Relaxed structures from a DFT study of SiHCl3 adsorbed on Si-terminated MnP-type RhSi(011) (axes b < a < c)

They can include metastable forms and reference structures, such as a clean host or a free molecule. Learned potentials proposed many of the starting structures, and made any amorphous part.

A slab (Cl3HRh48Si49), relaxed in rev-vdW-DF2 with the first 48 atoms held:
101
Lattice="13.2151 0 0 -5.5688 11.9845 0 0 0 25" pbc="T T F"
Si 12.645 1.027 6
Si 5.431 1.414 6
Si 7.949 4.023 6
Si 0.735 4.41 6
Si 3.253 7.019 6
Si 9.255 7.406 6
Si -1.443 10.016 6
Si 4.559 10.403 6
Rh 10.353 0.718 6.726
Rh 1.421 2.201 6.726
Rh 5.657 3.714 6.726
Rh 9.94 5.197 6.726
Rh 0.961 6.71 6.726
Rh 5.244 8.194 6.726
Rh -3.735 9.707 6.726
Rh 0.548 11.19 6.726
Rh 3.475 0.243 6.992
Rh 7.711 1.756 6.992
Rh -1.221 3.239 6.992
Rh 3.015 4.752 6.992
Rh 7.298 6.235 6.992
Rh -1.681 7.748 6.992
Rh 2.602 9.231 6.992
Rh 6.838 10.744 6.992
Si 3.701 2.543 7.718
Si 9.702 2.93 7.718
Si -0.995 5.539 7.718
Si 5.006 5.926 7.718
Si 7.524 8.535 7.718
Si 0.31 8.922 7.718
Si 2.828 11.531 7.718
Si -4.386 11.918 7.718
Si 0.161 2.173 8.795
Si 6.162 2.559 8.795
Si 8.68 5.169 8.795
Si 1.466 5.556 8.795
Si 3.984 8.165 8.795
Si -3.23 8.552 8.795
Si -0.712 11.161 8.795
Si 5.289 11.548 8.795
Rh 6.848 0.35 9.521
Rh 11.084 1.863 9.521
Rh 2.152 3.346 9.521
Rh 6.388 4.859 9.521
Rh -2.544 6.343 9.521
Rh 1.692 7.856 9.521
Rh 5.975 9.339 9.521
Rh -3.004 10.852 9.521
Rh 4.22 1.396 9.734
Rh 8.442 2.919 9.73
Rh -0.472 4.393 9.728
Rh 3.746 5.916 9.731
Rh 8.046 7.387 9.731
Rh -0.95 8.91 9.731
Rh 3.35 10.384 9.732
Rh 7.569 11.906 9.73
Si 9.126 0.708 10.482
Si 1.919 1.085 10.502
Si 4.431 3.705 10.483
Si 10.447 4.084 10.481
Si -0.265 6.7 10.486
Si 5.753 7.077 10.486
Si 8.256 9.695 10.481
Si 1.056 10.072 10.486
Si 11.718 0.803 11.648
Si 5.62 0.472 11.663
Si 0.931 3.469 11.659
Si 7.021 3.804 11.663
Si 9.45 6.467 11.664
Si 2.325 6.798 11.665
Si 4.753 9.462 11.664
Si -2.369 9.791 11.659
Rh 3.317 0.182 12.276
Rh 7.72 1.589 12.263
Rh -1.374 3.178 12.254
Rh 3.027 4.587 12.27
Rh 7.148 6.173 12.27
Rh -1.67 7.582 12.269
Rh 2.452 9.17 12.268
Rh 6.851 10.578 12.26
Rh 5.032 2.652 12.504
Rh 9.245 4.176 12.508
Rh 0.331 5.644 12.507
Rh 4.55 7.173 12.51
Rh 8.848 8.64 12.504
Rh -0.148 10.166 12.51
Rh 4.158 11.64 12.504
Rh 0.72 1.182 12.57
Si 9.943 1.963 13.035
Si 2.742 2.36 13.044
Si 5.254 4.959 13.045
Si -1.973 5.351 13.048
Si 0.557 7.952 13.046
Si -4.13 10.934 13.046
Si 1.85 11.345 13.045
Si 6.547 8.35 13.052
H -0.165 1.273 14.339
Si -0.123 1.517 15.825
Cl 0.808 3.297 16.206
Cl 11.155 1.586 16.495
Cl -4.686 11.978 16.748

A slab (Cl3HRh48Si49), relaxed in rev-vdW-DF2 with the first 48 atoms held:
101
Lattice="13.2151 0 0 -5.5688 11.9845 0 0 0 25" pbc="T T F"
Si 12.645 1.027 6
Si 5.431 1.414 6
Si 7.949 4.023 6
Si 0.735 4.41 6
Si 3.253 7.019 6
Si 9.255 7.406 6
Si -1.443 10.016 6
Si 4.559 10.403 6
Rh 10.353 0.718 6.726
Rh 1.421 2.201 6.726
Rh 5.657 3.714 6.726
Rh 9.94 5.197 6.726
Rh 0.961 6.71 6.726
Rh 5.244 8.194 6.726
Rh -3.735 9.707 6.726
Rh 0.548 11.19 6.726
Rh 3.475 0.243 6.992
Rh 7.711 1.756 6.992
Rh -1.221 3.239 6.992
Rh 3.015 4.752 6.992
Rh 7.298 6.235 6.992
Rh -1.681 7.748 6.992
Rh 2.602 9.231 6.992
Rh 6.838 10.744 6.992
Si 3.701 2.543 7.718
Si 9.702 2.93 7.718
Si -0.995 5.539 7.718
Si 5.006 5.926 7.718
Si 7.524 8.535 7.718
Si 0.31 8.922 7.718
Si 2.828 11.531 7.718
Si -4.386 11.918 7.718
Si 0.161 2.173 8.795
Si 6.162 2.559 8.795
Si 8.68 5.169 8.795
Si 1.466 5.556 8.795
Si 3.984 8.165 8.795
Si -3.23 8.552 8.795
Si -0.712 11.161 8.795
Si 5.289 11.548 8.795
Rh 6.848 0.35 9.521
Rh 11.084 1.863 9.521
Rh 2.152 3.346 9.521
Rh 6.388 4.859 9.521
Rh -2.544 6.343 9.521
Rh 1.692 7.856 9.521
Rh 5.975 9.339 9.521
Rh -3.004 10.852 9.521
Rh 4.221 1.395 9.73
Rh 8.443 2.921 9.728
Rh -0.475 4.392 9.731
Rh 3.747 5.914 9.734
Rh 8.046 7.388 9.731
Rh -0.95 8.912 9.732
Rh 3.35 10.384 9.73
Rh 7.568 11.908 9.731
Si 9.13 0.709 10.481
Si 1.927 1.086 10.481
Si 4.435 3.696 10.502
Si 10.447 4.082 10.486
Si -0.266 6.7 10.486
Si 5.753 7.078 10.483
Si 8.253 9.698 10.486
Si 1.056 10.072 10.482
Si 5.619 0.478 11.648
Si 11.711 0.808 11.664
Si 0.923 3.475 11.659
Si 7.013 3.804 11.659
Si 9.445 6.471 11.665
Si 2.32 6.793 11.663
Si 4.751 9.468 11.663
Si -2.378 9.796 11.664
Rh 3.32 0.184 12.26
Rh 7.72 1.591 12.254
Rh -1.376 3.179 12.269
Rh 3.026 4.583 12.276
Rh 7.144 6.176 12.27
Rh -1.673 7.586 12.268
Rh 2.447 9.169 12.263
Rh 6.846 10.582 12.27
Rh 0.72 1.179 12.504
Rh 9.239 4.176 12.507
Rh 0.326 5.648 12.51
Rh 4.544 7.179 12.504
Rh 8.848 8.648 12.51
Rh -0.152 10.173 12.504
Rh 4.151 11.642 12.508
Rh 5.029 2.649 12.57
Si 9.943 1.964 13.048
Si 2.7 2.36 13.046
Si 5.244 4.98 13.044
Si -1.978 5.354 13.046
Si 0.553 7.957 13.045
Si 6.543 8.352 13.045
Si 1.85 11.342 13.035
Si -4.142 10.954 13.052
H 5.491 1.888 14.337
Si 5.682 2.027 15.826
Cl 6.906 3.617 16.218
Cl 6.546 0.294 16.5
Cl 3.87 2.303 16.734

A slab (Cl3HRh48Si49), relaxed in rev-vdW-DF2 with the first 48 atoms held:
101
Lattice="13.2151 0 0 -5.5688 11.9845 0 0 0 25" pbc="T T F"
Si 12.645 1.027 6
Si 5.431 1.414 6
Si 7.949 4.023 6
Si 0.735 4.41 6
Si 3.253 7.019 6
Si 9.255 7.406 6
Si -1.443 10.016 6
Si 4.559 10.403 6
Rh 10.353 0.718 6.726
Rh 1.421 2.201 6.726
Rh 5.657 3.714 6.726
Rh 9.94 5.197 6.726
Rh 0.961 6.71 6.726
Rh 5.244 8.194 6.726
Rh -3.735 9.707 6.726
Rh 0.548 11.19 6.726
Rh 3.475 0.243 6.992
Rh 7.711 1.756 6.992
Rh -1.221 3.239 6.992
Rh 3.015 4.752 6.992
Rh 7.298 6.235 6.992
Rh -1.681 7.748 6.992
Rh 2.602 9.231 6.992
Rh 6.838 10.744 6.992
Si 3.701 2.543 7.718
Si 9.702 2.93 7.718
Si -0.995 5.539 7.718
Si 5.006 5.926 7.718
Si 7.524 8.535 7.718
Si 0.31 8.922 7.718
Si 2.828 11.531 7.718
Si -4.386 11.918 7.718
Si 0.161 2.173 8.795
Si 6.162 2.559 8.795
Si 8.68 5.169 8.795
Si 1.466 5.556 8.795
Si 3.984 8.165 8.795
Si -3.23 8.552 8.795
Si -0.712 11.161 8.795
Si 5.289 11.548 8.795
Rh 6.848 0.35 9.521
Rh 11.084 1.863 9.521
Rh 2.152 3.346 9.521
Rh 6.388 4.859 9.521
Rh -2.544 6.343 9.521
Rh 1.692 7.856 9.521
Rh 5.975 9.339 9.521
Rh -3.004 10.852 9.521
Rh 4.223 1.396 9.732
Rh 8.442 2.917 9.73
Rh -0.476 4.392 9.734
Rh 3.746 5.915 9.73
Rh 8.047 7.389 9.728
Rh -0.95 8.912 9.731
Rh 3.35 10.383 9.731
Rh 7.57 11.906 9.731
Si 9.129 0.707 10.481
Si 1.929 1.084 10.486
Si 4.43 3.704 10.482
Si 10.438 4.081 10.502
Si -0.265 6.702 10.483
Si 5.751 7.08 10.481
Si 8.255 9.696 10.486
Si 1.057 10.073 10.486
Si 7.022 3.799 11.648
Si 5.626 0.474 11.664
Si 11.719 0.803 11.659
Si 0.924 3.468 11.663
Si 9.451 6.465 11.659
Si 2.325 6.8 11.663
Si 4.754 9.463 11.664
Si -2.371 9.794 11.665
Rh 3.325 0.181 12.268
Rh 7.723 1.59 12.26
Rh -1.379 3.178 12.276
Rh 3.025 4.585 12.263
Rh 7.145 6.173 12.255
Rh -1.669 7.583 12.269
Rh 2.453 9.17 12.27
Rh 6.85 10.578 12.269
Rh 0.725 1.178 12.51
Rh 5.03 2.651 12.505
Rh 0.336 5.648 12.504
Rh 4.549 7.172 12.508
Rh 8.85 8.64 12.507
Rh -0.146 10.17 12.51
Rh 4.152 11.636 12.504
Rh 9.239 4.178 12.571
Si 9.958 1.945 13.046
Si 2.723 2.357 13.045
Si 5.247 4.959 13.036
Si -1.953 5.356 13.043
Si 0.558 7.955 13.045
Si 6.547 8.347 13.048
Si -4.139 10.948 13.046
Si 1.851 11.346 13.053
H 8.356 4.276 14.336
Si 8.429 4.504 15.825
Cl 9.382 6.271 16.21
Cl 6.505 4.579 16.53
Cl 9.438 2.962 16.713

A slab (Cl3HRh48Si49), relaxed in rev-vdW-DF2 with the first 48 atoms held:
101
Lattice="13.2151 0 0 -5.5688 11.9845 0 0 0 25" pbc="T T F"
Si 12.645 1.027 6
Si 5.431 1.414 6
Si 7.949 4.023 6
Si 0.735 4.41 6
Si 3.253 7.019 6
Si 9.255 7.406 6
Si -1.443 10.016 6
Si 4.559 10.403 6
Rh 10.353 0.718 6.726
Rh 1.421 2.201 6.726
Rh 5.657 3.714 6.726
Rh 9.94 5.197 6.726
Rh 0.961 6.71 6.726
Rh 5.244 8.194 6.726
Rh -3.735 9.707 6.726
Rh 0.548 11.19 6.726
Rh 3.475 0.243 6.992
Rh 7.711 1.756 6.992
Rh -1.221 3.239 6.992
Rh 3.015 4.752 6.992
Rh 7.298 6.235 6.992
Rh -1.681 7.748 6.992
Rh 2.602 9.231 6.992
Rh 6.838 10.744 6.992
Si 3.701 2.543 7.718
Si 9.702 2.93 7.718
Si -0.995 5.539 7.718
Si 5.006 5.926 7.718
Si 7.524 8.535 7.718
Si 0.31 8.922 7.718
Si 2.828 11.531 7.718
Si -4.386 11.918 7.718
Si 0.161 2.173 8.795
Si 6.162 2.559 8.795
Si 8.68 5.169 8.795
Si 1.466 5.556 8.795
Si 3.984 8.165 8.795
Si -3.23 8.552 8.795
Si -0.712 11.161 8.795
Si 5.289 11.548 8.795
Rh 6.848 0.35 9.521
Rh 11.084 1.863 9.521
Rh 2.152 3.346 9.521
Rh 6.388 4.859 9.521
Rh -2.544 6.343 9.521
Rh 1.692 7.856 9.521
Rh 5.975 9.339 9.521
Rh -3.004 10.852 9.521
Rh 4.223 1.396 9.732
Rh 8.442 2.917 9.73
Rh -0.476 4.392 9.734
Rh 3.746 5.915 9.73
Rh 8.047 7.389 9.728
Rh -0.95 8.912 9.731
Rh 3.35 10.383 9.731
Rh 7.57 11.906 9.731
Si 9.129 0.707 10.481
Si 1.929 1.084 10.486
Si 4.429 3.704 10.482
Si 10.438 4.081 10.502
Si -0.265 6.701 10.483
Si 5.751 7.08 10.48
Si 8.255 9.696 10.486
Si 1.057 10.073 10.486
Si 7.022 3.799 11.648
Si 5.626 0.474 11.664
Si 11.719 0.803 11.659
Si 0.924 3.469 11.663
Si 9.45 6.465 11.659
Si 2.325 6.8 11.663
Si 4.754 9.463 11.664
Si -2.371 9.794 11.665
Rh 3.325 0.181 12.268
Rh 7.724 1.59 12.26
Rh -1.378 3.178 12.276
Rh 3.025 4.585 12.263
Rh 7.145 6.174 12.254
Rh -1.669 7.583 12.27
Rh 2.453 9.17 12.27
Rh 6.85 10.578 12.269
Rh 0.725 1.178 12.51
Rh 5.03 2.651 12.504
Rh 0.336 5.648 12.504
Rh 4.548 7.172 12.508
Rh 8.85 8.64 12.507
Rh -0.146 10.17 12.51
Rh 4.153 11.636 12.504
Rh 9.239 4.179 12.57
Si 9.958 1.946 13.046
Si 2.723 2.357 13.045
Si 5.247 4.959 13.035
Si -1.954 5.356 13.044
Si 0.558 7.955 13.045
Si 6.547 8.347 13.048
Si -4.139 10.948 13.046
Si 1.851 11.346 13.052
H 8.362 4.268 14.344
Si 8.373 4.518 15.83
Cl 9.256 6.32 16.219
Cl 6.424 4.541 16.468
Cl 9.398 3.021 16.773

A slab (Cl3HRh48Si49), relaxed in rev-vdW-DF2 with the first 48 atoms held:
101
Lattice="13.2151 0 0 -5.5688 11.9845 0 0 0 25" pbc="T T F"
Si 12.645 1.027 6
Si 5.431 1.414 6
Si 7.949 4.023 6
Si 0.735 4.41 6
Si 3.253 7.019 6
Si 9.255 7.406 6
Si -1.443 10.016 6
Si 4.559 10.403 6
Rh 10.353 0.718 6.726
Rh 1.421 2.201 6.726
Rh 5.657 3.714 6.726
Rh 9.94 5.197 6.726
Rh 0.961 6.71 6.726
Rh 5.244 8.194 6.726
Rh -3.735 9.707 6.726
Rh 0.548 11.19 6.726
Rh 3.475 0.243 6.992
Rh 7.711 1.756 6.992
Rh -1.221 3.239 6.992
Rh 3.015 4.752 6.992
Rh 7.298 6.235 6.992
Rh -1.681 7.748 6.992
Rh 2.602 9.231 6.992
Rh 6.838 10.744 6.992
Si 3.701 2.543 7.718
Si 9.702 2.93 7.718
Si -0.995 5.539 7.718
Si 5.006 5.926 7.718
Si 7.524 8.535 7.718
Si 0.31 8.922 7.718
Si 2.828 11.531 7.718
Si -4.386 11.918 7.718
Si 0.161 2.173 8.795
Si 6.162 2.559 8.795
Si 8.68 5.169 8.795
Si 1.466 5.556 8.795
Si 3.984 8.165 8.795
Si -3.23 8.552 8.795
Si -0.712 11.161 8.795
Si 5.289 11.548 8.795
Rh 6.848 0.35 9.521
Rh 11.084 1.863 9.521
Rh 2.152 3.346 9.521
Rh 6.388 4.859 9.521
Rh -2.544 6.343 9.521
Rh 1.692 7.856 9.521
Rh 5.975 9.339 9.521
Rh -3.004 10.852 9.521
Rh 4.222 1.396 9.73
Rh 8.441 2.92 9.731
Rh -0.475 4.391 9.73
Rh 3.747 5.917 9.728
Rh 8.044 7.388 9.731
Rh -0.949 8.91 9.734
Rh 3.35 10.385 9.731
Rh 7.569 11.909 9.732
Si 9.126 0.709 10.486
Si 1.929 1.084 10.482
Si 4.434 3.705 10.48
Si 10.446 4.083 10.481
Si -0.261 6.692 10.502
Si 5.751 7.078 10.486
Si 8.253 9.696 10.486
Si 1.057 10.074 10.483
Si 0.923 3.475 11.649
Si 5.624 0.48 11.663
Si 11.71 0.808 11.664
Si 7.015 3.804 11.664
Si 9.442 6.472 11.659
Si 2.317 6.801 11.659
Si 4.749 9.467 11.665
Si -2.376 9.79 11.663
Rh 3.32 0.181 12.263
Rh 7.719 1.594 12.27
Rh -1.376 3.18 12.261
Rh 3.025 4.587 12.253
Rh 7.143 6.175 12.269
Rh -1.669 7.58 12.277
Rh 2.448 9.173 12.27
Rh 6.846 10.582 12.268
Rh 0.721 1.185 12.504
Rh 5.024 2.653 12.508
Rh 9.239 4.175 12.504
Rh 4.543 7.173 12.507
Rh 8.846 8.644 12.51
Rh -0.152 10.175 12.504
Rh 4.152 11.644 12.51
Rh 0.333 5.646 12.571
Si 2.722 2.354 13.034
Si 5.247 4.96 13.048
Si -1.995 5.356 13.046
Si 0.549 7.976 13.044
Si 6.541 8.35 13.046
Si -4.142 10.953 13.045
Si 1.847 11.349 13.045
Si 9.946 1.966 13.052
H 0.777 4.889 14.35
Si 1.036 5.013 15.828
Cl 2.307 6.575 16.181
Cl 1.892 3.26 16.46
Cl -0.733 5.319 16.808
